Relaxed surfaces of RuTi23O48 (Cm)

Miller indices refer to the conventional cell with roughly a = 12.2 Å, b = 11.3 Å, c = 13.1 Å, beta = 106.9°. A slab's termination, or an adsorbate's site, needn't be the most stable one. Unless it was free, the lattice is the bulk crystal's, which may come from another functional.

A (001) slab (48 O, 1 Ru and 23 Ti atoms, net moment 2 μB), relaxed in r2SCAN+U with the first 21 atoms held:
72
Lattice="8.3086 0 0 -0.6933 8.2796 0 0 0 25.6329" pbc="T T F"
O 1.551 1.145 6.103
O 4.07 3.901 6.125
O 6.605 6.641 6.102
O 4.483 0.958 6.293
O 7.034 3.734 6.294
O 1.172 4.028 6.325
O 1.224 6.515 6.302
O 3.7 6.776 6.325
O 6.962 1.24 6.37
Ti 0.245 2.337 6.614
Ti 2.793 5.075 6.611
Ti -0.378 5.444 6.642
Ti 5.309 7.842 6.614
Ti 2.16 8.202 6.642
Ti 5.411 2.666 6.692
O 2.769 0.023 8.425
O 0.37 2.272 8.437
O 5.351 2.721 8.412
O 2.873 5 8.437
O 7.822 5.52 8.425
O 5.385 7.721 8.436
Ti 0.219 2.377 10.194
Ti 2.749 5.114 10.193
Ti -0.362 5.464 10.237
Ti 5.266 7.864 10.194
Ti 2.141 8.185 10.237
O 4.465 0.971 10.35
O 7.021 3.751 10.35
O 1.235 6.507 10.3
Ru 5.47 2.612 10.362
O 7.006 1.199 10.541
O 1.179 4.016 10.615
O 3.713 6.77 10.614
O 1.541 1.142 10.761
O 4.058 3.91 10.753
O 6.607 6.65 10.761
O 5.518 2.568 12.392
O -0.262 5.351 12.392
O 2.262 8.095 12.392
O 0.087 2.462 12.524
O 2.631 5.224 12.541
O 5.171 7.989 12.524
O 2.563 2.738 12.838
O 5.102 5.499 12.838
O -0.663 8.252 12.846
Ti 1.653 1.038 12.896
Ti 6.885 1.311 12.937
Ti 4.164 3.814 12.88
Ti 1.078 4.097 12.902
Ti 6.72 6.547 12.896
Ti 3.623 6.865 12.902
O 1.74 0.948 14.725
O 6.712 1.469 14.692
O 4.289 3.698 14.708
O 0.928 4.221 14.677
O 6.814 6.468 14.725
O 3.488 7.004 14.677
Ti 1.652 1.029 16.497
Ti 6.804 1.384 16.507
Ti 4.188 3.79 16.482
Ti 1.032 4.143 16.484
Ti 6.728 6.548 16.497
Ti 3.573 6.906 16.484
O 0.104 2.451 16.786
O 2.568 2.736 16.84
O 2.643 5.212 16.759
O 5.104 5.493 16.84
O 5.182 7.973 16.787
O -0.663 8.253 16.852
O 5.505 2.579 17.02
O -0.263 5.336 17.02
O 2.276 8.097 17.02

A (001) slab with H added as an adsorbate (1 H, 48 O, 1 Ru and 23 Ti atoms, net moment 1 μB), relaxed in r2SCAN+U with the first 21 atoms held:
73
Lattice="8.3086 0 0 -0.6933 8.2796 0 0 0 25.6329" pbc="T T F"
O 1.551 1.145 6.103
O 4.07 3.901 6.125
O 6.605 6.641 6.102
O 4.483 0.958 6.293
O 7.034 3.734 6.294
O 1.172 4.028 6.325
O 1.224 6.515 6.302
O 3.7 6.776 6.325
O 6.962 1.24 6.37
Ti 0.245 2.337 6.614
Ti 2.793 5.075 6.611
Ti -0.378 5.444 6.642
Ti 5.309 7.842 6.614
Ti 2.16 8.202 6.642
Ti 5.411 2.666 6.692
O 2.769 0.023 8.425
O 0.37 2.272 8.437
O 5.351 2.721 8.412
O 2.873 5 8.437
O 7.822 5.52 8.425
O 5.385 7.721 8.436
Ti 0.174 2.411 10.187
Ti 2.741 5.121 10.189
Ti -0.377 5.478 10.232
Ti 5.23 7.904 10.186
Ti 2.127 8.198 10.232
O 1.24 6.502 10.334
O 4.43 0.913 10.401
Ru 5.509 2.577 10.351
O 7.076 3.791 10.4
O 7.051 1.158 10.603
O 1.198 4.012 10.667
O 3.716 6.754 10.667
O 1.54 1.159 10.799
O 4.041 3.939 10.783
O 6.59 6.65 10.799
O 5.541 2.544 12.433
O -0.251 5.363 12.436
O 2.251 8.083 12.438
O 0.087 2.462 12.553
O 2.619 5.234 12.59
O 5.171 7.989 12.553
Ti 4.18 3.798 12.742
Ti 1.657 1.044 12.852
Ti 6.897 1.3 12.892
O 2.574 2.738 12.852
Ti 1.084 4.099 12.873
O 5.103 5.488 12.857
Ti 6.716 6.542 12.856
Ti 3.625 6.857 12.869
O -0.649 8.241 12.891
O 1.761 0.987 14.743
O 6.731 1.449 14.714
O 4.264 3.716 14.708
O 0.886 4.191 14.689
O 6.789 6.446 14.742
O 3.522 7.048 14.689
Ti 4.075 3.888 16.403
Ti 1.679 1.049 16.476
Ti 6.918 1.279 16.458
Ti 0.989 4.141 16.461
Ti 6.712 6.507 16.478
Ti 3.582 6.931 16.456
O 2.614 5.24 16.687
O 0.052 2.453 16.817
O 5.09 5.463 16.841
O 5.202 7.947 16.844
O -0.651 8.244 16.785
O 2.527 2.764 16.871
O 2.339 8.171 17.046
O 5.324 2.388 17.135
O -0.28 5.326 17.056
H 4.7 1.728 17.48

A (001) slab with H added as an adsorbate (1 H, 48 O, 1 Ru and 23 Ti atoms, net moment 1 μB), relaxed in r2SCAN+U with the first 21 atoms held:
73
Lattice="8.3086 0 0 -0.6933 8.2796 0 0 0 25.6329" pbc="T T F"
O 5.49 2.594 6.102
O -0.279 5.35 6.104
O 2.26 8.111 6.103
O 0.088 2.464 6.337
O 2.552 2.75 6.293
O 5.087 5.509 6.292
O 5.166 7.987 6.338
O -0.68 8.265 6.283
O 2.625 5.226 6.365
Ti 1.637 1.043 6.64
Ti 6.787 1.4 6.606
Ti 1.015 4.158 6.632
Ti 6.713 6.563 6.64
Ti 3.557 6.921 6.632
Ti 4.173 3.805 6.654
O 1.731 0.959 8.409
O 6.688 1.491 8.424
O 4.275 3.711 8.423
O 0.904 4.242 8.443
O 6.802 6.476 8.409
O 3.465 7.024 8.442
Ti 1.632 1.058 10.236
Ti 6.866 1.33 10.177
Ti 1.063 4.116 10.218
Ti 6.695 6.567 10.237
Ti 3.606 6.872 10.212
O 2.546 2.757 10.275
Ti 4.16 3.816 10.268
O 5.08 5.515 10.276
O -0.686 8.271 10.269
O 0.066 2.486 10.596
O 2.61 5.243 10.588
O 5.138 8.013 10.607
O -0.282 5.38 10.741
O 2.228 8.092 10.731
O 5.517 2.581 10.753
O 1.529 1.167 12.343
O 4.031 3.941 12.371
O 6.559 6.668 12.363
O 7.029 1.187 12.531
O 1.178 4.028 12.469
O 3.695 6.772 12.506
O 4.398 0.938 12.766
Ru 5.491 2.594 12.785
O 7.063 3.814 12.806
O 1.201 6.519 12.818
Ti 2.097 8.194 12.84
Ti 0.171 2.425 12.885
Ti 2.75 5.101 12.869
Ti -0.406 5.51 12.86
Ti 5.205 7.95 12.886
O 0.41 2.219 14.654
O 5.355 2.727 14.748
O 2.772 4.971 14.694
O 5.415 7.841 14.689
O 2.067 8.272 14.721
O 7.773 5.607 14.753
Ti 5.281 2.68 16.447
Ti 0.362 2.228 16.45
Ti 2.69 5.081 16.457
Ti -0.394 5.599 16.488
Ti 5.302 7.928 16.461
Ti 2.221 8.154 16.451
O 3.736 6.753 16.707
O 6.958 1.499 16.772
O 0.898 4.024 16.773
O 4.496 0.957 16.862
O 1.247 6.506 16.878
O 1.616 1.097 17.036
O 3.864 3.845 17.037
O 6.533 4.193 17.112
O 6.652 6.871 17.082
H 5.872 4.776 17.514

A (001) slab with H added as an adsorbate (1 H, 48 O, 1 Ru and 23 Ti atoms, net moment 1 μB), relaxed in r2SCAN+U with the first 21 atoms held:
73
Lattice="8.3086 0 0 -0.6933 8.2796 0 0 0 25.6329" pbc="T T F"
O 5.49 2.594 6.102
O -0.279 5.35 6.104
O 2.26 8.111 6.103
O 0.088 2.464 6.337
O 2.552 2.75 6.293
O 5.087 5.509 6.292
O 5.166 7.987 6.338
O -0.68 8.265 6.283
O 2.625 5.226 6.365
Ti 1.637 1.043 6.64
Ti 6.787 1.4 6.606
Ti 1.015 4.158 6.632
Ti 6.713 6.563 6.64
Ti 3.557 6.921 6.632
Ti 4.173 3.805 6.654
O 1.731 0.959 8.409
O 6.688 1.491 8.424
O 4.275 3.711 8.423
O 0.904 4.242 8.443
O 6.802 6.476 8.409
O 3.465 7.024 8.442
Ti 1.631 1.05 10.239
Ti 6.848 1.345 10.182
Ti 1.067 4.114 10.215
Ti 6.703 6.569 10.24
Ti 3.609 6.869 10.21
O 2.544 2.755 10.286
Ti 4.163 3.812 10.257
O 5.083 5.516 10.287
O -0.688 8.273 10.28
O 0.067 2.483 10.607
O 2.605 5.247 10.593
O 5.144 8.008 10.616
O 5.507 2.591 10.714
O -0.277 5.374 10.748
O 2.238 8.091 10.738
O 1.534 1.156 12.35
O 4.028 3.943 12.391
O 6.574 6.663 12.372
O 1.175 4.026 12.491
O 3.7 6.768 12.528
O 6.981 1.228 12.57
O 4.426 0.946 12.793
Ru 5.438 2.65 12.786
O 7.056 3.793 12.837
O 1.21 6.517 12.849
Ti 0.189 2.404 12.889
Ti 2.719 5.126 12.905
Ti -0.396 5.475 12.87
Ti 5.227 7.918 12.895
Ti 2.14 8.2 12.853
O 0.425 2.208 14.654
O 2.768 4.963 14.705
O 5.411 7.818 14.693
O 2.07 8.27 14.733
O 5.29 2.781 14.783
O 7.779 5.611 14.763
Ti 0.35 2.226 16.454
Ti 5.257 2.699 16.464
Ti 2.678 5.09 16.483
Ti -0.409 5.609 16.498
Ti 5.288 7.941 16.468
Ti 2.212 8.159 16.465
O 3.729 6.748 16.72
O 6.939 1.516 16.765
O 0.874 4.022 16.781
O 4.482 0.95 16.868
O 1.241 6.503 16.897
O 1.591 1.088 17.048
O 3.82 3.846 17.083
O 6.502 4.228 17.119
O 6.644 6.896 17.087
H 5.832 4.817 17.496

A (001) slab with H added as an adsorbate (1 H, 48 O, 1 Ru and 23 Ti atoms, net moment 1 μB), relaxed in r2SCAN+U with the first 21 atoms held:
73
Lattice="8.3086 0 0 -0.6933 8.2796 0 0 0 25.6329" pbc="T T F"
O 5.49 2.594 6.102
O -0.279 5.35 6.104
O 2.26 8.111 6.103
O 0.088 2.464 6.337
O 2.552 2.75 6.293
O 5.087 5.509 6.292
O 5.166 7.987 6.338
O -0.68 8.265 6.283
O 2.625 5.226 6.365
Ti 1.637 1.043 6.64
Ti 6.787 1.4 6.606
Ti 1.015 4.158 6.632
Ti 6.713 6.563 6.64
Ti 3.557 6.921 6.632
Ti 4.173 3.805 6.654
O 1.731 0.959 8.409
O 6.688 1.491 8.424
O 4.275 3.711 8.423
O 0.904 4.242 8.443
O 6.802 6.476 8.409
O 3.465 7.024 8.442
Ti 1.63 1.051 10.241
Ti 6.849 1.342 10.178
Ti 1.068 4.113 10.214
Ti 6.705 6.567 10.241
Ti 3.606 6.874 10.214
O 2.542 2.756 10.287
Ti 4.165 3.812 10.258
O 5.082 5.517 10.287
O -0.685 8.272 10.283
O 0.065 2.48 10.62
O 2.6 5.252 10.59
O 5.15 8.007 10.621
O 5.504 2.579 10.695
O -0.27 5.376 10.742
O 2.236 8.101 10.741
O 1.527 1.168 12.372
O 4.025 3.94 12.378
O 6.58 6.66 12.374
O 1.176 4.028 12.509
O 3.7 6.772 12.507
O 6.984 1.218 12.621
O 4.435 0.939 12.785
Ru 5.435 2.643 12.769
O 7.051 3.781 12.785
Ti 0.179 2.411 12.905
Ti 2.726 5.135 12.899
Ti -0.387 5.464 12.871
O 1.212 6.528 12.86
Ti 5.23 7.899 12.904
Ti 2.138 8.212 12.87
O 2.784 0.048 14.744
O 0.382 2.283 14.709
O 5.282 2.783 14.742
O 2.832 5.034 14.697
O 7.801 5.499 14.744
O 5.367 7.71 14.705
Ti 5.274 2.791 16.43
Ti 0.349 2.39 16.489
Ti 2.718 5.143 16.477
Ti -0.403 5.401 16.484
Ti 5.265 7.737 16.486
Ti 2.194 8.226 16.484
O 4.68 0.97 16.809
O 7.04 3.538 16.805
O 1.179 6.555 16.796
O 3.665 6.795 16.85
O 1.152 4.061 16.854
O 7.369 0.867 17.038
O 3.991 3.979 17.035
O 1.689 1.22 17.073
O 6.54 6.497 17.068
H 8.046 0.257 17.374

A (001) slab with H added as an adsorbate (1 H, 48 O, 1 Ru and 23 Ti atoms, net moment 1 μB), relaxed in r2SCAN+U with the first 21 atoms held:
73
Lattice="8.3086 0 0 -0.6933 8.2796 0 0 0 25.6329" pbc="T T F"
O 5.49 2.594 6.102
O -0.279 5.35 6.104
O 2.26 8.111 6.103
O 0.088 2.464 6.337
O 2.552 2.75 6.293
O 5.087 5.509 6.292
O 5.166 7.987 6.338
O -0.68 8.265 6.283
O 2.625 5.226 6.365
Ti 1.637 1.043 6.64
Ti 6.787 1.4 6.606
Ti 1.015 4.158 6.632
Ti 6.713 6.563 6.64
Ti 3.557 6.921 6.632
Ti 4.173 3.805 6.654
O 1.731 0.959 8.409
O 6.688 1.491 8.424
O 4.275 3.711 8.423
O 0.904 4.242 8.443
O 6.802 6.476 8.409
O 3.465 7.024 8.442
Ti 1.631 1.05 10.24
Ti 6.852 1.341 10.178
Ti 1.066 4.112 10.214
Ti 6.705 6.567 10.24
Ti 3.606 6.875 10.214
O 2.545 2.756 10.287
Ti 4.166 3.811 10.257
O 5.082 5.514 10.288
O -0.686 8.273 10.281
O 0.066 2.482 10.611
O 2.606 5.246 10.6
O 5.148 8.007 10.613
O 5.502 2.581 10.703
O -0.266 5.381 10.739
O 2.232 8.095 10.738
O 1.527 1.167 12.367
O 4.03 3.935 12.405
O 6.58 6.661 12.369
O 1.18 4.031 12.499
O 3.697 6.77 12.498
O 6.985 1.218 12.613
O 4.431 0.937 12.786
Ru 5.448 2.633 12.773
O 7.054 3.787 12.785
Ti 0.185 2.412 12.906
Ti 2.729 5.133 12.882
Ti -0.389 5.468 12.869
O 1.215 6.523 12.861
Ti 5.225 7.897 12.902
Ti 2.134 8.212 12.873
O 2.75 0.054 14.74
O 0.394 2.306 14.692
O 2.839 5.041 14.706
O 7.794 5.529 14.743
O 5.337 7.7 14.693
O 5.357 2.727 14.76
Ti 5.491 2.604 16.43
Ti 0.266 2.346 16.481
Ti 2.651 5.204 16.455
Ti -0.424 5.448 16.485
Ti 5.283 7.842 16.475
Ti 2.155 8.258 16.487
O 6.971 1.229 16.705
O 4.472 0.997 16.841
O 1.222 4.025 16.814
O 1.209 6.521 16.792
O 3.665 6.815 16.847
O 7.066 3.729 16.876
O 1.539 1.163 17.07
O 4.235 4.125 17.137
O 6.519 6.587 17.054
H 4.856 4.792 17.472

A (001) slab with H added as an adsorbate (1 H, 48 O, 1 Ru and 23 Ti atoms, net moment 1 μB), relaxed in r2SCAN+U with the first 21 atoms held:
73
Lattice="8.3086 0 0 -0.6933 8.2796 0 0 0 25.6329" pbc="T T F"
O 5.49 2.594 6.102
O -0.279 5.35 6.104
O 2.26 8.111 6.103
O 0.088 2.464 6.337
O 2.552 2.75 6.293
O 5.087 5.509 6.292
O 5.166 7.987 6.338
O -0.68 8.265 6.283
O 2.625 5.226 6.365
Ti 1.637 1.043 6.64
Ti 6.787 1.4 6.606
Ti 1.015 4.158 6.632
Ti 6.713 6.563 6.64
Ti 3.557 6.921 6.632
Ti 4.173 3.805 6.654
O 1.731 0.959 8.409
O 6.688 1.491 8.424
O 4.275 3.711 8.423
O 0.904 4.242 8.443
O 6.802 6.476 8.409
O 3.465 7.024 8.442
Ti 1.631 1.05 10.239
Ti 6.852 1.345 10.18
Ti 1.072 4.111 10.212
Ti 6.703 6.568 10.238
Ti 3.602 6.87 10.214
O 2.543 2.754 10.285
Ti 4.164 3.813 10.259
O 5.085 5.516 10.287
O -0.686 8.272 10.282
O 0.066 2.483 10.611
O 2.606 5.245 10.586
O 5.149 8.006 10.621
O 5.498 2.576 10.703
O -0.267 5.379 10.743
O 2.236 8.1 10.739
O 1.524 1.163 12.368
O 4.032 3.938 12.38
O 6.581 6.662 12.383
O 1.185 4.023 12.515
O 3.699 6.772 12.498
O 6.981 1.219 12.594
O 4.425 0.943 12.806
Ru 5.447 2.642 12.773
O 7.055 3.79 12.787
O 1.221 6.515 12.838
Ti 0.183 2.407 12.907
Ti 2.736 5.131 12.912
Ti -0.382 5.466 12.852
Ti 5.219 7.906 12.883
Ti 2.129 8.206 12.874
O 2.702 0.005 14.74
O 0.348 2.26 14.694
O 2.894 5.052 14.703
O 7.841 5.535 14.749
O 5.335 7.744 14.696
O 5.369 2.766 14.761
Ti 5.41 2.712 16.444
Ti 5.177 7.963 16.448
Ti 0.231 2.318 16.483
Ti 2.805 5.107 16.494
Ti -0.284 5.364 16.464
Ti 2.097 8.208 16.489
O 1.191 4.032 16.741
O 4.452 0.986 16.773
O 6.962 1.197 16.77
O 7.066 3.714 16.886
O 1.17 6.531 16.872
O 3.651 6.814 16.855
O 4.13 4.011 17.045
O 1.529 1.164 17.071
O 6.398 6.453 17.149
H 5.774 5.77 17.446
